Relaxed structures from a DFT study of one In atom on free-standing graphene with a four-atom hole (one C and its three neighbours) whose 6 rim atoms each carry one H

They can include metastable forms and reference structures, such as a clean host or a free molecule. Learned potentials proposed many of the starting structures, and made any amorphous part.

A slab (C68H6In, net moment 1 μB), relaxed in r2SCAN+rVV10:
75
Lattice="14.7285 0 0 -7.3642 12.7552 0 0 0 14" pbc="T T F"
H -5.586 12.567 5.54
H -6.368 11.298 5.644
H 0.428 1.702 6.148
C 2.567 0.126 6.185
H 6.079 11.498 6.239
C 8.505 10.443 6.262
C -3.668 12.064 6.448
C 2.519 1.506 6.515
C 1.314 2.213 6.499
C -4.946 9.864 6.479
C -3.703 10.614 6.508
C 7.292 9.786 6.596
C 6.079 10.474 6.585
C 9.796 8.468 6.819
C -2.479 9.906 6.761
C -2.455 12.75 6.798
C 4.911 1.412 6.95
C 3.704 2.151 6.911
C 1.225 3.533 6.948
C -3.705 7.774 6.936
C -2.475 8.489 6.898
C -1.25 10.611 6.902
C -1.244 12.033 6.938
C -1.25 7.779 7.043
C 8.572 7.756 6.984
C 7.328 8.431 6.968
C 4.889 9.886 7.02
C 6.123 2.111 7.137
C 3.676 3.544 7.119
C 2.445 4.245 7.13
C -1.251 6.36 7.14
C 11.023 6.362 7.094
C -0.023 8.487 7.082
C -0.024 9.904 7.056
C -0.023 12.74 7.106
C 7.343 1.4 7.174
C 6.119 3.528 7.234
C -0.02 4.221 7.173
C 4.898 4.241 7.247
C -0.022 5.638 7.173
C 7.343 5.649 7.247
C -2.478 5.651 7.162
C 2.434 5.655 7.243
C 9.798 5.653 7.172
C 1.206 6.36 7.185
C 8.573 6.355 7.153
C 1.206 7.777 7.168
C 6.107 7.757 7.166
C 2.432 8.486 7.212
C 4.884 8.471 7.184
C 2.442 9.911 7.218
C 1.204 10.615 7.171
C 3.67 10.618 7.236
C 1.204 12.032 7.19
C 8.561 2.113 7.274
C 8.567 3.529 7.278
C 11.014 3.536 7.336
C 7.342 4.236 7.27
C 9.791 4.241 7.268
C 12.245 4.24 7.292
C 4.889 5.65 7.305
C 6.114 6.349 7.269
C 3.659 6.36 7.301
C 3.657 7.774 7.272
C 2.423 12.743 7.325
C 9.782 1.406 7.352
C 10.991 2.129 7.433
C -1.255 3.516 7.384
C 3.662 12.042 7.436
C 12.202 1.432 7.675
C 13.405 2.156 7.72
C 12.17 0.03 7.761
H -0.421 1.623 7.981
H 5.716 12.275 8.042
In -5.52 11.719 8.46

A slab (C68H6In, net moment 1 μB), relaxed in r2SCAN+rVV10:
75
Lattice="14.7285 0 0 -7.3642 12.7552 0 0 0 14" pbc="T T F"
H -6.151 11.448 5.33
C 8.604 10.46 5.756
H 6.156 11.599 5.87
C 7.377 9.837 6.017
C -4.906 9.884 6.149
C 6.148 10.547 6.114
C 8.61 7.766 6.45
C -4.894 8.479 6.403
C 7.378 8.455 6.368
C -3.686 10.624 6.365
C 6.139 7.777 6.531
C -2.462 9.924 6.514
C 4.924 9.931 6.474
C -3.685 12.057 6.529
C 4.921 0.006 6.589
H 0.406 1.588 6.582
C 8.6 6.365 6.609
C -3.671 7.789 6.582
C -2.447 8.501 6.594
C 4.907 8.497 6.578
C -1.224 10.633 6.614
C -1.218 12.051 6.606
C 7.373 0.005 6.686
C 2.517 0.052 6.708
C 4.93 1.424 6.686
C 7.372 1.423 6.715
C 6.151 2.133 6.707
C 6.144 3.549 6.727
C 7.368 4.255 6.717
C 4.915 5.675 6.747
C 7.37 5.666 6.656
C 9.824 5.669 6.714
C -3.678 6.378 6.723
C 6.142 6.371 6.651
C -1.224 7.795 6.74
C 3.684 7.798 6.728
C 0.005 8.506 6.748
C 2.462 8.511 6.745
C 0.007 9.926 6.705
C 2.506 1.446 6.751
C 8.587 2.135 6.794
C 1.3 2.154 6.775
C 3.725 2.152 6.75
C 8.591 3.55 6.775
C 3.697 3.56 6.804
C 4.92 4.264 6.76
C 9.812 4.263 6.822
C 3.688 6.382 6.795
C 1.232 7.798 6.792
C 2.48 9.937 6.758
C 1.237 10.636 6.757
C 3.71 10.651 6.762
C 1.236 12.055 6.76
C 9.817 0.014 6.898
C 9.805 1.431 6.925
C 2.466 4.261 6.902
C -2.456 5.675 6.873
C 2.461 5.674 6.884
C -1.227 6.383 6.878
C 1.23 6.379 6.878
H -5.793 12.318 6.861
C 1.234 3.536 6.954
C 11.027 3.567 6.997
C 12.255 4.271 7.046
C -0.001 5.661 6.967
C 3.697 12.074 7.021
C 11 2.161 7.1
C -0.007 4.248 7.108
C -1.262 3.558 7.304
C 12.173 0.065 7.424
C 12.182 1.47 7.454
H 5.748 12.333 7.644
C 13.35 2.218 7.694
H -0.54 1.706 8.138
In 6.432 9.805 8.67

A slab (C68H6In, net moment 1 μB), relaxed in r2SCAN+rVV10:
75
Lattice="14.7285 0 0 -7.3642 12.7552 0 0 0 14" pbc="T T F"
H -6.361 11.314 5.588
H -5.603 12.601 5.555
H 0.428 1.737 6.132
C 2.557 0.157 6.193
C 8.503 10.464 6.217
H 6.072 11.515 6.16
C -3.676 12.094 6.446
C 2.514 1.537 6.52
C 1.312 2.245 6.492
C 7.288 9.81 6.547
C -4.95 9.891 6.456
C 6.073 10.496 6.52
C -3.709 10.643 6.497
C -2.485 9.937 6.749
C 4.902 0.025 6.795
C 9.792 8.497 6.804
C 3.699 2.181 6.918
C 1.221 3.566 6.94
C -3.71 7.804 6.926
C -2.481 8.52 6.886
C 7.323 8.46 6.938
C -1.255 10.641 6.886
C -1.25 12.063 6.925
C 4.905 1.442 6.954
C -1.255 7.81 7.027
C 8.567 7.786 6.967
C -0.029 9.934 7.031
C 4.885 9.913 6.964
C 7.336 0.015 7.087
C 6.118 2.141 7.138
C 3.671 3.575 7.124
C 2.441 4.276 7.129
C -2.483 5.682 7.148
C -1.256 6.391 7.126
C 8.568 6.385 7.146
C 11.018 6.392 7.085
C 1.201 7.808 7.145
C 6.102 7.786 7.142
C -0.028 8.518 7.06
C 4.88 8.501 7.148
C 1.2 10.645 7.135
C 7.337 1.43 7.164
C 6.114 3.558 7.238
C -0.025 4.253 7.158
C -0.027 5.669 7.159
C 2.429 5.686 7.234
C 7.339 5.679 7.244
C 9.793 5.684 7.165
C 1.202 6.391 7.17
C 3.652 7.805 7.245
C 2.428 8.516 7.179
C 2.438 9.941 7.174
C 3.666 10.647 7.179
C 1.2 12.062 7.157
C 9.784 0.017 7.283
C 9.779 1.436 7.32
C 8.557 2.142 7.258
C 8.563 3.558 7.27
C 11.009 3.566 7.315
C 4.893 4.271 7.252
C 7.337 4.266 7.27
C 9.786 4.271 7.257
C 12.24 4.271 7.273
C 4.885 5.681 7.301
C 3.655 6.391 7.289
C 6.11 6.379 7.26
C 10.987 2.159 7.4
C -1.26 3.546 7.362
C 3.66 12.071 7.379
C 12.199 1.459 7.63
C 12.17 0.057 7.699
C 13.4 2.185 7.686
H -0.427 1.65 7.948
H 5.719 12.301 7.967
In -5.541 11.72 8.445

A slab (C68H6In, net moment 1 μB), relaxed in r2SCAN+rVV10:
75
Lattice="14.7285 0 0 -7.3642 12.7552 0 0 0 14" pbc="T T F"
In 8.277 9.851 5.303
H 0.509 1.692 5.894
C 1.361 2.21 6.305
H -5.766 12.331 6.376
C 2.536 1.467 6.523
C 2.543 0.063 6.568
C 1.255 3.557 6.678
C 3.726 2.16 6.839
C 3.701 3.567 6.927
C 0.005 4.248 6.885
C 2.471 4.272 6.899
C 4.91 0.014 7.049
C 4.923 1.431 7.003
C 0.001 5.663 7.005
C -3.7 12.073 6.952
C 6.142 2.136 7.117
C -1.234 3.538 7.057
C 6.138 3.551 7.123
C 4.917 4.265 7.081
C 12.262 4.262 7.077
C -2.461 5.675 7.078
C 2.456 5.677 7.066
C -1.23 6.381 7.088
C 1.226 6.384 7.076
C 11.04 6.383 7.148
C 7.358 1.424 7.209
C 8.577 2.134 7.225
C 11.004 2.155 7.239
C 8.585 3.549 7.191
C 11.031 3.562 7.163
C 7.36 4.256 7.181
C 9.807 4.265 7.173
C 4.905 5.671 7.19
C 7.358 5.667 7.244
C 9.813 5.676 7.18
C 3.678 6.38 7.199
C -3.684 7.799 7.22
C -1.231 7.8 7.168
C 1.224 7.798 7.215
C -2.462 8.513 7.212
C -0.005 8.507 7.213
C -2.481 9.937 7.204
C -1.238 10.638 7.2
C -3.712 10.65 7.209
C -1.236 12.056 7.187
H 5.804 12.331 7.23
C 7.356 0.006 7.255
C 12.215 0.059 7.345
C 9.8 1.425 7.281
C 12.225 1.452 7.285
C 13.43 2.162 7.274
C 6.129 6.367 7.294
C 8.586 6.372 7.262
C -0.006 9.927 7.255
C 9.808 0.008 7.388
C 3.672 7.79 7.355
C 8.588 7.776 7.398
C 2.447 8.502 7.359
C 9.82 8.496 7.369
C 1.225 10.634 7.35
C 1.219 12.052 7.353
H -0.405 1.605 7.496
C 6.118 7.766 7.475
C 4.894 8.478 7.54
C -4.925 9.927 7.495
C 2.463 9.925 7.455
C 3.687 12.059 7.48
C 7.35 8.452 7.57
C 3.686 10.623 7.625
C 4.905 9.876 7.827
C 8.581 10.536 7.874
C 7.352 9.824 7.956
H -6.154 11.582 8.143
C 6.125 10.439 8.238
H 6.153 11.411 8.698

A slab (C68H6In, net moment 1 μB), relaxed in r2SCAN+rVV10:
75
Lattice="14.7285 0 0 -7.3642 12.7552 0 0 0 14" pbc="T T F"
In -4.461 10.911 5.034
H 0.483 1.674 6.203
C 1.343 2.198 6.586
C 2.509 1.461 6.794
C 2.509 0.039 6.855
C 1.242 3.551 6.946
H -5.832 12.335 6.863
C 3.707 2.149 7.09
C 3.687 3.558 7.169
C -0.006 4.24 7.164
C 2.458 4.264 7.151
C 4.899 0 7.34
C 4.908 1.419 7.261
C -1.245 3.53 7.337
C 4.906 4.255 7.313
C -0.01 5.652 7.29
C 2.446 5.67 7.327
C -3.718 12.064 7.292
C 6.127 2.123 7.362
C 6.125 3.54 7.355
C 8.572 3.537 7.431
C 11.017 3.55 7.428
C 7.348 4.244 7.411
C 9.793 4.253 7.419
C 12.251 4.253 7.353
C -2.473 5.668 7.356
C 4.897 5.663 7.424
C 9.799 5.665 7.421
C -1.241 6.37 7.381
C 1.218 6.375 7.356
C 11.026 6.377 7.41
C 7.343 1.411 7.468
C 9.786 1.414 7.547
C 8.565 2.121 7.478
C 10.99 2.144 7.51
C 7.347 5.655 7.471
C 3.67 6.373 7.451
C 6.12 6.357 7.526
C 8.574 6.36 7.495
C -3.705 7.79 7.492
C -1.242 7.789 7.476
C 1.218 7.787 7.505
C -2.472 8.501 7.523
C -0.013 8.497 7.523
C -2.479 9.922 7.541
C -3.726 10.638 7.528
C -1.248 10.622 7.535
C -1.249 12.044 7.492
H 5.789 12.316 7.467
C -0.021 12.751 7.539
C 12.205 0.048 7.612
C 12.213 1.444 7.567
C 13.415 2.154 7.557
C 3.668 7.78 7.614
C 8.573 7.765 7.641
C 2.441 8.492 7.638
C 9.794 8.482 7.625
C -0.013 9.913 7.571
C 1.217 10.623 7.648
C 1.208 12.042 7.64
C 6.116 7.757 7.719
C 2.454 9.915 7.737
C 3.675 12.048 7.748
C 2.43 12.752 7.663
H -0.42 1.596 7.778
C 7.346 8.436 7.831
C 4.893 8.468 7.789
C -4.958 9.904 7.8
C 3.68 10.615 7.891
C 4.904 9.867 8.078
C 7.354 9.793 8.231
C 8.583 10.487 8.243
C 6.125 10.424 8.487
H -6.152 11.52 8.561
H 6.149 11.39 8.966

A slab (C68H6), relaxed in r2SCAN+rVV10:
74
Lattice="14.7285 0 0 -7.3642 12.7552 0 0 0 14" pbc="T T F"
H -6.169 11.449 5.626
H 6.126 11.571 6.035
C 8.582 10.469 6.075
C 7.349 9.834 6.317
C 6.125 10.529 6.326
C -4.922 9.894 6.457
C -3.697 10.632 6.649
C 8.592 7.776 6.746
C 7.36 8.461 6.665
C 9.818 8.487 6.698
C 4.929 9.928 6.746
C 4.917 0.012 6.842
H 0.404 1.59 6.826
C 6.134 7.786 6.836
C -2.469 9.93 6.78
C -3.691 12.063 6.804
C 7.368 0.01 6.921
C 4.926 1.429 6.936
C 7.362 5.671 6.949
C 6.136 6.377 6.949
C 8.59 6.373 6.901
C -3.685 7.796 6.861
C -2.457 8.507 6.861
C 4.913 8.504 6.873
C 0.001 9.931 6.948
C -1.23 10.638 6.862
C -1.223 12.056 6.85
C 2.511 0.056 6.984
C 7.367 1.427 6.959
C 2.501 1.452 7
C 6.147 2.137 6.96
C 8.583 2.138 7.039
C 1.297 2.159 7.017
C 3.721 2.157 6.998
C 6.139 3.553 6.994
C 8.585 3.553 7.036
C 4.917 4.268 7.029
C 7.362 4.259 6.993
C 4.912 5.679 7.03
C 9.815 5.675 6.993
C -3.687 6.384 6.994
C -1.231 7.801 6.996
C 1.23 7.803 7.046
C 3.688 7.805 7.006
C 0 8.512 6.997
C 2.461 8.515 7.004
C 2.476 9.941 6.998
C 1.233 10.642 6.99
C 3.707 10.653 6.998
C 1.232 12.059 6.986
C 9.814 0.015 7.12
C 3.693 3.564 7.058
C 9.807 4.266 7.084
C -2.463 5.679 7.129
C 2.458 5.68 7.143
C -1.233 6.386 7.131
C 1.226 6.384 7.131
C 3.685 6.389 7.07
C 9.802 1.432 7.154
C 1.23 3.54 7.194
C 11.022 3.566 7.242
C 2.461 4.266 7.152
C -0.006 5.665 7.214
H -5.792 12.322 7.178
C 11 2.157 7.325
C -0.012 4.251 7.347
C 12.251 4.272 7.292
C 3.691 12.073 7.25
C -1.265 3.559 7.537
C 12.172 0.053 7.672
C 12.183 1.461 7.678
C 13.348 2.212 7.922
H 5.709 12.288 7.968
H -0.544 1.704 8.374
